Relaxed surfaces of Hf3TiN2 (Amm2)

Miller indices refer to the conventional cell with roughly a = 3.2 Å, b = 7.5 Å, c = 7.3 Å. A slab's termination, or an adsorbate's site, needn't be the most stable one. Unless it was free, the lattice is the bulk crystal's, which may come from another functional.

A (111) slab (15 Hf, 10 N and 5 Ti atoms), relaxed in r2SCAN with the first 10 atoms held:
30
Lattice="5.2353 0 0 0.1888 6.1318 0 0 0 27.543" pbc="T T F"
Hf 2.627 2.093 11.842
Ti 3.203 5.134 11.857
Hf 0.384 0.247 12.97
Hf 5.237 3.334 12.957
N 4.151 5.129 13.734
N 1.545 1.969 13.792
Ti 3.014 0.67 14.586
Hf 2.627 3.761 14.57
Hf 0.384 1.915 15.699
Hf 5.237 5.002 15.686
Hf 0.636 2.89 7.728
Hf 0.186 5.99 7.656
N 4.157 1.726 8.2
N 1.77 4.709 8.287
Hf 2.559 0.461 9.072
Ti 3.303 3.518 9.094
Hf 5.209 1.596 10.263
Hf 0.584 4.653 10.272
N 4.146 3.45 11.014
N 1.563 0.294 11.061
N 3.982 0.679 16.461
N 1.532 3.646 16.513
Hf 2.597 5.521 17.242
Ti 3.049 2.437 17.27
Hf 4.953 0.508 18.462
Hf 0.498 3.543 18.485
N 4.031 2.395 19.275
N 1.534 5.407 19.27
Ti 3.054 4.147 19.695
Hf 2.39 1.171 19.787

A (102) slab (15 Hf, 10 N and 5 Ti atoms), relaxed in r2SCAN with the first 12 atoms held:
30
Lattice="6.1347 0 0 1.506 5.947 0 0 0 26.0009" pbc="T T F"
Hf 4.308 3.353 10.833
N 2.548 1.983 11
Hf 3.962 0.284 11.064
Hf 1.248 3.771 11.064
Ti 0.905 0.704 11.298
N 5.625 4.378 12.302
Hf 2.641 2.056 13.234
N 0.881 0.685 13.401
Hf 5.715 2.473 13.465
Hf 3.801 4.933 13.465
Ti 6.878 5.354 13.699
N 3.958 3.081 14.703
N 1.321 1.028 7.918
N 4.272 3.325 8.453
Hf 5.965 4.642 8.523
Hf 5.641 1.585 8.703
Hf 2.922 5.079 8.703
Ti 2.602 2.025 8.878
N 7.307 5.688 9.891
Hf 0.97 0.755 15.648
N 6.868 5.346 15.824
Hf 4.046 1.166 15.874
Hf 2.123 3.637 15.874
Ti 5.194 4.042 16.101
N 2.285 1.778 17.099
Hf 6.917 5.384 18.018
Hf 6.569 2.358 18.188
Hf 3.899 5.789 18.188
Ti 3.561 2.772 18.311
N 5.161 4.017 18.426

A (013) slab (15 Hf, 10 N and 5 Ti atoms), relaxed in r2SCAN with the first 10 atoms held:
30
Lattice="3.198 0 0 0 11.874 0 0 0 25.7659" pbc="T T F"
N 1.599 5.427 11.346
Hf 1.599 7.501 12.113
Ti 0 1.146 12.352
N 0 8.968 12.645
Hf 0 4.949 12.835
Hf 1.599 10.469 13.068
N 1.599 0.728 13.652
Hf 1.599 2.802 14.42
Ti 0 8.32 14.659
N 0 4.268 14.952
Hf 1.599 4.898 7.75
N 0 6.355 7.873
Ti 0 10.584 7.877
Hf 0 2.187 8.145
Hf 1.599 7.897 8.321
N 1.599 10.07 8.988
Hf 1.599 0.273 9.892
Ti 0 5.935 10.065
N 0 1.8 10.315
Hf 0 9.552 10.495
Hf 1.599 3.314 10.636
Hf 0 0.17 15.094
Hf 1.599 5.845 15.228
N 1.599 7.917 16.017
Hf 1.599 10.009 16.83
Ti 0 4.03 17.031
Hf 0 7.342 17.344
N 0 11.569 17.379
Hf 1.599 1.135 17.465
N 1.599 3.169 17.66

A (131) slab (18 Hf, 12 N and 6 Ti atoms), relaxed in r2SCAN with the first 12 atoms held:
36
Lattice="6.1347 0 0 -2.6395 7.49 0 0 0 25.6693" pbc="T T F"
Hf 3.336 3.904 11.313
Hf 0.275 3.568 11.651
N 4.653 2.21 11.896
N 3.242 6.072 11.856
Hf 2.828 0.94 12.11
Ti 5.906 0.599 12.45
Hf -1.132 5.857 13.219
Hf 1.942 5.521 13.557
N 1.414 0.535 13.762
N 0.185 4.163 13.802
Hf 4.495 2.893 14.017
Ti 1.438 2.552 14.357
Hf 0.125 0.272 7.489
Hf 0.447 6.971 7.949
N -1.362 5.821 8.032
N -0.012 2.228 8.156
Hf 2.899 4.786 8.343
Ti -0.158 4.176 8.747
Hf 1.702 1.968 9.41
Hf 4.758 1.59 9.738
N 1.559 4.109 9.928
N 3.003 0.235 9.982
Hf -1.544 6.527 10.212
Ti 1.542 6.109 10.598
Hf 3.183 0.342 15.113
Hf 0.119 0.013 15.429
N 3.103 2.487 15.711
N 1.829 6.14 15.714
Hf 0.061 4.822 15.938
Ti 3.12 4.538 16.193
Hf 4.834 2.316 17.052
Hf 1.777 1.804 17.294
N -1.463 4.434 17.442
N -0.007 0.619 17.681
Hf 1.744 6.877 17.734
Ti -1.485 6.268 17.959

A (113) slab (18 Hf, 12 N and 6 Ti atoms), relaxed in r2SCAN with the first 12 atoms held:
36
Lattice="6.1347 0 0 2.9617 7.632 0 0 0 25.4511" pbc="T T F"
Hf 2.295 3.301 11.242
Ti 5.372 2.976 11.597
N 0.881 1.668 11.716
N 2.452 5.449 11.834
Hf 2.641 0.315 11.989
Hf 8.677 7.623 12.339
Hf 6.762 5.288 13.112
Ti 3.705 4.963 13.467
N 5.348 3.655 13.587
N 6.92 7.436 13.705
Hf 0.974 2.302 13.859
Hf 4.048 1.978 14.209
Hf 8.513 7.164 7.564
N 7.183 5.283 7.9
Ti 5.532 6.44 7.977
N 5.706 1.445 8.207
Hf 2.886 4.183 8.278
Hf 5.961 3.562 8.657
Hf 3.932 1.331 9.389
Ti 0.872 0.959 9.764
N 5.496 7.302 9.822
N 4.15 3.463 9.92
Hf 7.322 5.964 10.132
Hf 4.25 5.607 10.51
Hf 5.062 7.29 14.95
Ti 8.126 6.97 15.32
N 3.695 5.659 15.488
N 2.258 1.784 15.61
Hf 5.428 4.29 15.744
Hf 2.376 3.981 16.028
Hf 6.559 1.696 16.835
Ti 3.563 1.085 17.021
N 6.843 3.804 17.336
N 5.224 0.026 17.463
Hf 3.759 6.387 17.53
Hf 6.934 5.786 17.882

A (122) slab (18 Hf, 12 N and 6 Ti atoms), relaxed in r2SCAN with the first 14 atoms held:
36
Lattice="5.2353 0 0 0.1888 8.2632 0 0 0 26.5092" pbc="T T F"
Ti 3.014 2.972 10.91
Hf 0.384 4.515 11.55
N 1.545 6.412 11.756
Hf 2.439 0.097 11.899
Hf 5.048 1.637 12.543
N 3.962 3.588 12.683
Ti 3.014 5.448 12.935
Hf 0.384 6.99 13.574
N 1.356 0.624 13.781
Hf 2.439 2.573 13.924
Hf 5.048 4.112 14.567
N 3.962 6.063 14.708
Ti 3.014 7.923 14.96
Hf 0.195 1.202 15.599
Hf 0.601 7.966 7.688
N 1.659 1.371 7.894
Hf 2.621 3.225 7.949
Hf 5.18 5.047 8.528
N 4.163 6.946 8.559
Ti 3.046 0.463 9.019
Hf 0.275 2.067 9.488
N 1.527 3.926 9.643
Hf 2.583 5.914 9.752
Hf 5.245 7.42 10.554
N 3.961 1.113 10.732
N 1.35 3.087 15.742
Hf 2.424 5.069 15.888
Hf 4.972 6.572 16.712
N 3.742 0.304 16.799
Ti 2.818 2.228 16.945
Hf 0.282 3.703 17.53
N 1.373 5.577 17.863
Hf 2.329 7.487 17.854
Hf 4.743 0.895 18.588
N 3.93 2.816 18.64
Ti 2.847 4.434 18.706

A (120) slab (15 Hf, 10 N and 5 Ti atoms), relaxed in r2SCAN with the first 12 atoms held:
30
Lattice="6.1347 0 0 -1.8282 5.856 0 0 0 26.1826" pbc="T T F"
N 1.042 1.807 11.368
Hf 4.209 4.108 12.376
Ti 5.534 1.319 12.587
Hf 1.135 3.68 12.587
N 2.452 5.471 12.587
Hf 2.456 0.886 12.798
N -0.625 3.033 13.806
Hf 2.542 5.334 14.815
N 2.613 0.841 15.025
Ti 3.866 2.545 15.025
Hf -0.532 4.906 15.025
Hf 0.789 2.112 15.236
Hf 1.33 1.55 7.585
N -0.347 2.969 7.584
Hf 4.397 1.256 7.711
Ti 0.847 4.644 7.927
Hf 4.053 4.321 7.959
N 2.713 0.589 8.937
Hf -0.284 2.823 9.951
Hf 2.78 2.461 10.102
N 4.101 4.254 10.146
Ti 1.101 0.051 10.151
Hf 2.322 5.553 10.349
N 3.851 4.289 16.258
Hf 2.658 0.744 17.293
Ti 2.199 3.73 17.337
Hf 5.772 0.267 17.464
N 0.89 2.099 17.581
Hf -0.862 3.33 17.584
N 2.178 5.387 18.252

A (120) slab (30 Hf, 20 N and 10 Ti atoms), relaxed in r2SCAN:
60
Lattice="7.2691 0 0 0 9.8844 0 0 0 27.1911" pbc="T T F"
N 5.653 1.074 7.974
N 2.214 2.037 8.603
Hf 5.708 4.811 8.595
N 5.832 6.934 8.57
Hf 2.083 9.712 8.621
Hf 0.004 2.126 8.697
Hf 3.624 7.057 8.73
Ti 4.293 2.033 8.891
Ti 0.633 7.011 8.938
Hf 5.862 9.132 8.9
Hf 2.257 4.244 8.955
N 5.739 3.077 9.934
N 2.093 8.034 9.954
Hf 5.763 6.845 10.948
Hf 2.128 1.881 10.97
N 2.244 4.139 11.139
Hf 0.014 4.151 11.117
Hf 3.653 9.095 11.114
N 5.869 9.117 11.123
Ti 4.348 4.081 11.159
Ti 0.7 9.036 11.163
Hf 5.862 1.421 11.434
Hf 2.221 6.35 11.364
N 2.093 0.227 12.4
N 5.728 5.17 12.377
Hf 2.179 3.97 13.387
Hf 5.811 8.925 13.393
Ti 0.728 1.266 13.605
Hf 3.65 1.265 13.604
N 5.886 1.282 13.592
Hf 0.015 6.209 13.587
N 2.252 6.192 13.599
Ti 4.362 6.208 13.586
Hf 5.813 3.504 13.804
Hf 2.176 8.433 13.798
N 2.094 2.304 14.814
N 5.727 7.247 14.791
Hf 5.856 1.124 15.828
Hf 2.227 6.053 15.757
Ti 0.713 3.393 16.032
Ti 4.335 8.323 16.028
Hf 3.649 3.323 16.074
N 5.879 3.335 16.052
N 2.234 8.241 16.069
Hf 0.018 8.264 16.077
Hf 2.128 0.629 16.243
Hf 5.762 5.593 16.221
N 5.728 9.324 17.237
N 2.105 4.397 17.257
Hf 5.892 3.23 18.237
Ti 4.267 0.463 18.253
Ti 0.658 5.441 18.3
Hf 2.228 8.226 18.291
Hf 7.258 0.417 18.461
Hf 3.638 5.348 18.495
N 2.198 0.54 18.621
Hf 2.074 2.663 18.596
N 5.849 5.437 18.589
Hf 5.718 7.647 18.57
N 2.018 6.4 19.217

A (133) slab (21 Hf, 14 N and 7 Ti atoms), relaxed in r2SCAN with the first 18 atoms held:
42
Lattice="5.2353 0 0 0.1888 10.9278 0 0 0 24.5554" pbc="T T F"
Hf 2.439 4.285 10.562
Ti 3.014 9.735 10.588
N 3.962 7.86 10.686
N 1.356 2.344 10.783
Hf 0.195 0.441 10.931
Hf 5.048 5.917 10.909
Ti 2.825 1.615 12.119
Hf 2.439 7.093 12.093
N 3.962 10.668 12.217
N 1.356 5.151 12.314
Hf 5.048 8.725 12.44
Hf 0.195 3.249 12.462
Hf 2.439 9.9 13.624
N 3.773 2.548 13.748
Ti 2.825 4.422 13.65
N 1.356 7.959 13.845
Hf 4.86 0.605 13.971
Hf 0.195 6.057 13.993
Hf 2.662 9.462 7.643
Hf 5.04 0.587 7.748
Ti 2.877 3.993 7.727
N 3.916 2.338 7.763
Hf 0.433 6.026 7.846
N 1.581 7.721 7.895
N 3.997 5.059 9.036
Hf 2.468 1.415 9.101
Ti 2.998 6.881 9.128
N 1.515 10.449 9.137
Hf 5.154 3.179 9.309
Hf 0.216 8.666 9.292
Ti 2.8 7.213 15.138
Hf 2.321 1.726 15.198
N 3.727 5.372 15.373
Hf 4.824 3.457 15.489
Hf 0.199 8.886 15.477
N 1.371 10.769 15.473
Ti 2.848 9.712 16.642
Hf 2.178 4.368 16.694
N 3.811 8.062 16.697
N 1.128 2.577 16.78
Hf 0.045 0.827 16.966
Hf 4.811 6.282 16.966

A (102) slab (15 Hf, 10 N and 5 Ti atoms), relaxed in r2SCAN with the first 12 atoms held:
30
Lattice="6.1347 0 0 1.506 5.947 0 0 0 26.0722" pbc="T T F"
N 7.292 5.676 11.37
Hf 4.308 3.353 12.302
Hf 3.962 0.284 12.532
N 2.548 1.983 12.469
Hf 1.248 3.771 12.532
Ti 0.905 0.704 12.767
N 5.625 4.378 13.77
Hf 2.641 2.056 14.703
N 0.881 0.685 14.87
Hf 5.715 2.473 14.933
Hf 3.801 4.933 14.933
Ti 6.878 5.354 15.168
N 5.915 4.604 7.52
Hf 7.636 5.943 7.564
Hf 3.086 0.408 7.809
Hf 1.154 2.892 7.809
Ti 4.275 3.327 8.04
N 1.307 1.017 8.961
Hf 5.992 4.664 9.904
Hf 5.629 1.583 10.11
N 4.214 3.28 10.085
Hf 2.916 5.068 10.11
Ti 2.569 1.999 10.332
N 3.937 3.064 16.17
Hf 0.965 0.751 17.171
Hf 4.024 1.153 17.281
Hf 2.105 3.618 17.281
Ti 5.259 4.093 17.337
N 6.835 5.32 17.443
N 2.346 1.826 18.254
